Relaxed structures: F-43m CdS(110) on P-4m2 AlInAs2(100) [zincblende (110)]

1 cell of CdS(110) on 1 of AlInAs2(100), with [1-10] along [010]; the film is strained by +0.6% and −0.1% in the plane and −0.3% along its normal. The learned potential PET-MAD placed the film on the substrate, for up to three pairs of terminations. DFT then relaxed up to 6 Å on each side of the interface, with the rest of the substrate held and the rest of the film rigid, and the same atoms of each slab alone.

The strained slab of F-43m CdS(110) alone (11 Cd and 11 S atoms), relaxed in r2SCAN+rVV10:
22
Lattice="4.1398 0 0 0 5.8982 0 0 0 34.56" pbc="T T F"
S 2.027 4.019 6.827
Cd 4.097 5.172 7.476
Cd 2.027 2.631 8.915
S 4.096 1.169 9.083
S 2.025 4.095 11.052
Cd 4.095 5.564 11.14
S 4.094 1.187 13.146
Cd 2.024 2.662 13.146
S 2.024 4.136 15.213
Cd 4.094 5.611 15.213
S 4.094 1.187 17.279
Cd 2.024 2.662 17.279
S 2.024 4.136 19.346
Cd 4.094 5.611 19.346
S 4.094 1.187 21.412
Cd 2.024 2.662 21.412
Cd 4.095 5.563 23.418
S 2.025 4.094 23.508
S 4.096 1.168 25.477
Cd 2.027 2.63 25.645
Cd 4.097 5.171 27.084
S 2.028 4.017 27.733

The interface (6 Al, 12 As, 11 Cd, 6 In and 11 S atoms), relaxed in r2SCAN+rVV10:
46
Lattice="4.1398 0 0 0 5.8982 0 0 0 60.48" pbc="T T F"
As 4.136 1.471 7.282
Al 2.066 2.555 8.025
In 0.002 0.035 9.514
As 2.07 4.321 9.692
As 0 1.577 11.679
Al 2.07 2.933 11.734
In 0 0 13.777
As 2.07 4.297 13.777
As 0 1.601 15.847
Al 2.07 2.949 15.847
In 0 0 17.917
As 2.07 4.297 17.917
As 0 1.601 19.987
Al 2.07 2.949 19.987
In 0 0 22.057
As 2.07 4.297 22.057
As 0 1.601 24.127
Al 2.07 2.949 24.127
In 0 0.014 26.214
As 2.07 4.313 26.174
Al 2.07 2.97 28.235
As 0 1.619 28.297
As 2.069 4.285 30.286
In 4.139 5.836 30.301
Cd 2.068 2.742 32.378
S 4.138 1.227 32.488
S 2.066 4.125 34.518
Cd 4.136 5.578 34.514
S 4.135 1.176 36.565
Cd 2.065 2.638 36.568
S 2.064 4.123 38.624
Cd 4.134 5.598 38.624
S 4.134 1.174 40.691
Cd 2.064 2.649 40.691
S 2.064 4.123 42.757
Cd 4.134 5.598 42.757
S 4.134 1.174 44.824
Cd 2.064 2.649 44.824
S 2.064 4.123 46.89
Cd 4.134 5.598 46.89
Cd 2.066 2.602 48.896
S 4.136 1.132 48.986
S 2.067 4.105 50.955
Cd 4.138 5.567 51.123
Cd 2.068 2.209 52.562
S 4.138 1.055 53.21
